Relaxed structures from a DFT study of Al(CH3)I2 adsorbed on Al-terminated Al3Ta(110)

They can include metastable forms and reference structures, such as a clean host or a free molecule. Learned potentials proposed many of the starting structures, and made any amorphous part.

A slab (Al67CH3I2Ta18), relaxed in rev-vdW-DF2 with the first 48 atoms held:
91
Lattice="10.8783 0 0 -2.7196 12.8247 0 0 0 25" pbc="T T F"
Al 1.36 2.138 6
Al 4.079 2.138 6
Al 6.799 2.138 6
Al 9.518 2.138 6
Al -1.36 6.412 6
Al 1.36 6.412 6
Al 4.079 6.412 6
Al 6.799 6.412 6
Al -1.36 10.687 6
Al 1.36 10.687 6
Al 4.079 10.687 6
Al 6.799 10.687 6
Al 0 0 7.36
Ta 2.72 0 7.36
Al 5.439 0 7.36
Ta 8.159 0 7.36
Ta 0 4.275 7.36
Al 2.72 4.275 7.36
Ta 5.439 4.275 7.36
Al 8.159 4.275 7.36
Al 0 8.55 7.36
Ta 2.72 8.55 7.36
Al 5.439 8.55 7.36
Ta 8.159 8.55 7.36
Al 1.36 2.138 8.72
Al 4.079 2.138 8.72
Al 6.799 2.138 8.72
Al 9.518 2.138 8.72
Al -1.36 6.412 8.72
Al 1.36 6.412 8.72
Al 4.079 6.412 8.72
Al 6.799 6.412 8.72
Al -1.36 10.687 8.72
Al 1.36 10.687 8.72
Al 4.079 10.687 8.72
Al 6.799 10.687 8.72
Ta 0 0 10.079
Al 2.72 0 10.079
Ta 5.439 0 10.079
Al 8.159 0 10.079
Al 0 4.275 10.079
Ta 2.72 4.275 10.079
Al 5.439 4.275 10.079
Ta 8.159 4.275 10.079
Ta 0 8.55 10.079
Al 2.72 8.55 10.079
Ta 5.439 8.55 10.079
Al 8.159 8.55 10.079
Al 1.359 2.138 11.43
Al 4.073 2.135 11.412
Al 6.797 2.135 11.412
Al 9.52 2.141 11.387
Al -1.357 6.408 11.386
Al 1.36 6.408 11.433
Al 4.076 6.414 11.399
Al 6.795 6.415 11.412
Al -1.358 10.69 11.418
Al 1.361 10.684 11.415
Al 4.081 10.684 11.411
Al 6.798 10.688 11.413
Ta 2.729 0.004 12.773
Ta 5.43 4.276 12.782
Ta 2.729 8.538 12.775
Ta 8.159 8.555 12.789
Ta 5.44 12.82 12.781
Ta -0.02 4.266 12.854
Al 0.011 0.003 12.993
Al 2.711 4.277 13.023
Al 8.127 4.278 12.969
Al 0.011 8.553 13.027
Al 5.444 8.563 12.999
Al 2.723 12.813 13.001
Al 4.095 2.122 14.041
Al 9.469 2.099 13.997
Al 4.097 6.428 14.025
Al 9.48 6.445 13.985
Al 4.073 10.675 14.05
Al 1.394 2.087 14.15
Al 6.78 2.13 14.053
Al 6.785 6.416 14.05
Al -1.35 10.7 14.061
Al 1.362 10.685 14.055
Al 6.8 10.694 14.057
Al 1.386 6.447 14.156
Al -0.243 4.302 15.624
H 8.208 4.152 16.554
I 0.78 1.927 16.829
C 9.137 4.649 16.881
I 1.595 6.049 16.872
H 8.927 5.727 16.982
H 9.397 4.271 17.882

A slab (Al67CH3I2Ta18), relaxed in rev-vdW-DF2 with the first 48 atoms held:
91
Lattice="10.8783 0 0 -2.7196 12.8247 0 0 0 25" pbc="T T F"
Al 1.36 2.138 6
Al 4.079 2.138 6
Al 6.799 2.138 6
Al 9.518 2.138 6
Al -1.36 6.412 6
Al 1.36 6.412 6
Al 4.079 6.412 6
Al 6.799 6.412 6
Al -1.36 10.687 6
Al 1.36 10.687 6
Al 4.079 10.687 6
Al 6.799 10.687 6
Al 0 0 7.36
Ta 2.72 0 7.36
Al 5.439 0 7.36
Ta 8.159 0 7.36
Ta 0 4.275 7.36
Al 2.72 4.275 7.36
Ta 5.439 4.275 7.36
Al 8.159 4.275 7.36
Al 0 8.55 7.36
Ta 2.72 8.55 7.36
Al 5.439 8.55 7.36
Ta 8.159 8.55 7.36
Al 1.36 2.138 8.72
Al 4.079 2.138 8.72
Al 6.799 2.138 8.72
Al 9.518 2.138 8.72
Al -1.36 6.412 8.72
Al 1.36 6.412 8.72
Al 4.079 6.412 8.72
Al 6.799 6.412 8.72
Al -1.36 10.687 8.72
Al 1.36 10.687 8.72
Al 4.079 10.687 8.72
Al 6.799 10.687 8.72
Ta 0 0 10.079
Al 2.72 0 10.079
Ta 5.439 0 10.079
Al 8.159 0 10.079
Al 0 4.275 10.079
Ta 2.72 4.275 10.079
Al 5.439 4.275 10.079
Ta 8.159 4.275 10.079
Ta 0 8.55 10.079
Al 2.72 8.55 10.079
Ta 5.439 8.55 10.079
Al 8.159 8.55 10.079
Al 1.36 2.136 11.43
Al 4.078 2.134 11.387
Al 6.801 2.14 11.412
Al 9.525 2.14 11.411
Al -1.361 6.415 11.415
Al 1.358 6.41 11.418
Al 4.08 6.412 11.413
Al 6.798 6.415 11.411
Al -1.361 10.692 11.433
Al 1.357 10.692 11.386
Al 4.083 10.685 11.412
Al 6.803 10.686 11.4
Ta 8.168 0 12.783
Ta -0.01 4.271 12.773
Ta 5.439 4.279 12.781
Ta 2.719 8.545 12.789
Ta 8.149 8.561 12.775
Ta 2.74 0.008 12.855
Al 2.708 4.272 12.995
Al 8.155 4.287 13
Al -0.011 8.546 13.025
Al 5.434 8.537 12.999
Al -2.711 12.823 13.024
Al 2.751 12.822 12.969
Al 4.128 2.175 13.996
Al 9.503 2.153 14.04
Al 6.805 6.425 14.05
Al 1.399 10.655 13.984
Al 6.781 10.671 14.025
Al 6.818 2.145 14.053
Al 1.326 2.188 14.15
Al 1.35 6.4 14.062
Al 4.078 6.406 14.057
Al 9.516 6.415 14.055
Al 4.094 10.684 14.05
Al -1.387 10.652 14.156
Al 0.242 12.799 15.627
H 5.385 0.166 16.562
I 1.904 2.33 16.835
I -1.57 11.023 16.874
C 1.746 12.472 16.883
H 1.977 11.399 16.977
H 4.195 0.014 17.886

A slab (Al67CH3I2Ta18), relaxed in rev-vdW-DF2 with the first 48 atoms held:
91
Lattice="10.8783 0 0 -2.7196 12.8247 0 0 0 25" pbc="T T F"
Al 1.36 2.138 6
Al 4.079 2.138 6
Al 6.799 2.138 6
Al 9.518 2.138 6
Al -1.36 6.412 6
Al 1.36 6.412 6
Al 4.079 6.412 6
Al 6.799 6.412 6
Al -1.36 10.687 6
Al 1.36 10.687 6
Al 4.079 10.687 6
Al 6.799 10.687 6
Al 0 0 7.36
Ta 2.72 0 7.36
Al 5.439 0 7.36
Ta 8.159 0 7.36
Ta 0 4.275 7.36
Al 2.72 4.275 7.36
Ta 5.439 4.275 7.36
Al 8.159 4.275 7.36
Al 0 8.55 7.36
Ta 2.72 8.55 7.36
Al 5.439 8.55 7.36
Ta 8.159 8.55 7.36
Al 1.36 2.138 8.72
Al 4.079 2.138 8.72
Al 6.799 2.138 8.72
Al 9.518 2.138 8.72
Al -1.36 6.412 8.72
Al 1.36 6.412 8.72
Al 4.079 6.412 8.72
Al 6.799 6.412 8.72
Al -1.36 10.687 8.72
Al 1.36 10.687 8.72
Al 4.079 10.687 8.72
Al 6.799 10.687 8.72
Ta 0 0 10.079
Al 2.72 0 10.079
Ta 5.439 0 10.079
Al 8.159 0 10.079
Al 0 4.275 10.079
Ta 2.72 4.275 10.079
Al 5.439 4.275 10.079
Ta 8.159 4.275 10.079
Ta 0 8.55 10.079
Al 2.72 8.55 10.079
Ta 5.439 8.55 10.079
Al 8.159 8.55 10.079
Al 1.359 2.134 11.398
Al 4.08 2.143 11.42
Al 6.798 2.143 11.42
Al 9.519 2.134 11.399
Al -1.36 6.413 11.419
Al 1.362 6.413 11.42
Al 4.078 6.41 11.395
Al 6.799 6.41 11.395
Al -1.361 10.684 11.41
Al 1.36 10.688 11.414
Al 4.078 10.69 11.418
Al 6.801 10.687 11.412
Ta 2.711 0.01 12.771
Ta 8.167 0.015 12.771
Ta 0.001 4.27 12.778
Ta 2.717 8.555 12.789
Ta 8.162 8.553 12.787
Ta 5.439 4.273 12.86
Al 5.441 0.018 13.038
Al 2.708 4.25 12.981
Al 8.169 4.249 12.983
Al 0 8.551 13.013
Al 5.439 8.572 13.017
Al 8.158 12.811 12.992
Al 1.34 2.126 14.037
Al 9.541 2.128 14.036
Al 4.046 6.447 14.004
Al 6.834 6.446 14.004
Al -1.356 10.699 14.049
Al 4.039 2.1 14.123
Al 6.839 2.103 14.126
Al -1.349 6.406 14.061
Al 1.348 6.406 14.062
Al 1.357 10.703 14.053
Al 4.083 10.705 14.058
Al 6.794 10.702 14.054
Al 5.432 4.277 15.64
I 3.427 2.604 16.791
I 7.416 2.594 16.801
H 4.547 6.317 16.998
H 6.327 6.306 17.003
C 5.433 5.661 17.064
H 5.428 5.188 18.059

A slab (Al67CH3I2Ta18), relaxed in rev-vdW-DF2 with the first 48 atoms held:
91
Lattice="10.8783 0 0 -2.7196 12.8247 0 0 0 25" pbc="T T F"
Al 1.36 2.138 6
Al 4.079 2.138 6
Al 6.799 2.138 6
Al 9.518 2.138 6
Al -1.36 6.412 6
Al 1.36 6.412 6
Al 4.079 6.412 6
Al 6.799 6.412 6
Al -1.36 10.687 6
Al 1.36 10.687 6
Al 4.079 10.687 6
Al 6.799 10.687 6
Al 0 0 7.36
Ta 2.72 0 7.36
Al 5.439 0 7.36
Ta 8.159 0 7.36
Ta 0 4.275 7.36
Al 2.72 4.275 7.36
Ta 5.439 4.275 7.36
Al 8.159 4.275 7.36
Al 0 8.55 7.36
Ta 2.72 8.55 7.36
Al 5.439 8.55 7.36
Ta 8.159 8.55 7.36
Al 1.36 2.138 8.72
Al 4.079 2.138 8.72
Al 6.799 2.138 8.72
Al 9.518 2.138 8.72
Al -1.36 6.412 8.72
Al 1.36 6.412 8.72
Al 4.079 6.412 8.72
Al 6.799 6.412 8.72
Al -1.36 10.687 8.72
Al 1.36 10.687 8.72
Al 4.079 10.687 8.72
Al 6.799 10.687 8.72
Ta 0 0 10.079
Al 2.72 0 10.079
Ta 5.439 0 10.079
Al 8.159 0 10.079
Al 0 4.275 10.079
Ta 2.72 4.275 10.079
Al 5.439 4.275 10.079
Ta 8.159 4.275 10.079
Ta 0 8.55 10.079
Al 2.72 8.55 10.079
Ta 5.439 8.55 10.079
Al 8.159 8.55 10.079
Al 1.36 2.137 11.413
Al 4.078 2.141 11.411
Al 6.797 2.14 11.415
Al 9.517 2.135 11.418
Al 1.363 6.41 11.412
Al 4.083 6.411 11.399
Al 6.798 6.417 11.433
Al 9.516 6.417 11.386
Al -1.361 10.684 11.387
Al 1.361 10.69 11.412
Al 4.086 10.69 11.412
Al 6.799 10.686 11.43
Ta 2.719 0.004 12.781
Ta 0 4.27 12.789
Ta 5.43 4.286 12.775
Ta 2.729 8.549 12.782
Ta 5.43 12.821 12.773
Ta 8.179 8.558 12.854
Al 5.436 0.012 13.001
Al 2.715 4.262 12.999
Al 8.148 4.271 13.026
Al 0.031 8.547 12.97
Al 5.447 8.548 13.024
Al 8.148 12.822 12.993
Al 4.085 2.15 14.05
Al -1.321 6.379 13.984
Al 1.374 6.409 14.05
Al 4.062 6.397 14.025
Al -1.311 10.726 13.997
Al 4.064 10.703 14.041
Al 1.359 2.131 14.057
Al 6.797 2.139 14.055
Al 9.509 2.125 14.061
Al 1.379 10.695 14.053
Al 6.765 10.738 14.15
Al 6.772 6.377 14.156
Al 8.406 8.522 15.624
H -0.05 8.695 16.561
I 7.37 10.891 16.83
I 6.577 6.766 16.873
C -0.974 8.184 16.882
H -0.749 7.108 16.975
H -1.241 8.552 17.885

A slab (Al67CH3I2Ta18), relaxed in rev-vdW-DF2 with the first 48 atoms held:
91
Lattice="10.8783 0 0 -2.7196 12.8247 0 0 0 25" pbc="T T F"
Al 1.36 2.138 6
Al 4.079 2.138 6
Al 6.799 2.138 6
Al 9.518 2.138 6
Al -1.36 6.412 6
Al 1.36 6.412 6
Al 4.079 6.412 6
Al 6.799 6.412 6
Al -1.36 10.687 6
Al 1.36 10.687 6
Al 4.079 10.687 6
Al 6.799 10.687 6
Al 0 0 7.36
Ta 2.72 0 7.36
Al 5.439 0 7.36
Ta 8.159 0 7.36
Ta 0 4.275 7.36
Al 2.72 4.275 7.36
Ta 5.439 4.275 7.36
Al 8.159 4.275 7.36
Al 0 8.55 7.36
Ta 2.72 8.55 7.36
Al 5.439 8.55 7.36
Ta 8.159 8.55 7.36
Al 1.36 2.138 8.72
Al 4.079 2.138 8.72
Al 6.799 2.138 8.72
Al 9.518 2.138 8.72
Al -1.36 6.412 8.72
Al 1.36 6.412 8.72
Al 4.079 6.412 8.72
Al 6.799 6.412 8.72
Al -1.36 10.687 8.72
Al 1.36 10.687 8.72
Al 4.079 10.687 8.72
Al 6.799 10.687 8.72
Ta 0 0 10.079
Al 2.72 0 10.079
Ta 5.439 0 10.079
Al 8.159 0 10.079
Al 0 4.275 10.079
Ta 2.72 4.275 10.079
Al 5.439 4.275 10.079
Ta 8.159 4.275 10.079
Ta 0 8.55 10.079
Al 2.72 8.55 10.079
Ta 5.439 8.55 10.079
Al 8.159 8.55 10.079
Al 1.362 2.137 11.412
Al 4.078 2.134 11.41
Al 6.799 2.138 11.414
Al 9.517 2.14 11.418
Al -1.36 6.419 11.42
Al 1.361 6.409 11.399
Al 4.078 6.408 11.398
Al 6.8 6.418 11.421
Al -1.359 10.685 11.395
Al 1.359 10.688 11.419
Al 4.081 10.688 11.42
Al 6.798 10.685 11.395
Ta 2.723 0.003 12.787
Ta 8.157 0.005 12.789
Ta 0.008 4.29 12.77
Ta 5.431 4.285 12.771
Ta 2.72 8.545 12.778
Ta 8.159 8.548 12.861
Al 0 0.022 13.017
Al 5.44 0.001 13.013
Al 2.719 4.261 12.992
Al 8.16 4.293 13.038
Al 0.011 8.524 12.982
Al 5.428 8.524 12.982
Al 4.083 2.15 14.049
Al 1.382 6.403 14.038
Al 4.059 6.401 14.037
Al -1.325 10.721 14.004
Al 6.766 10.721 14.004
Al 1.355 2.153 14.054
Al 6.797 2.153 14.053
Al 9.522 2.155 14.058
Al -1.32 6.377 14.124
Al 6.758 6.375 14.125
Al 1.371 10.681 14.061
Al 4.068 10.681 14.062
Al 8.161 8.551 15.639
I -0.724 6.864 16.794
I 6.164 6.872 16.794
H -1.824 10.584 17
H 7.275 10.578 17.012
C 8.167 9.93 17.068
H 8.176 9.454 18.061
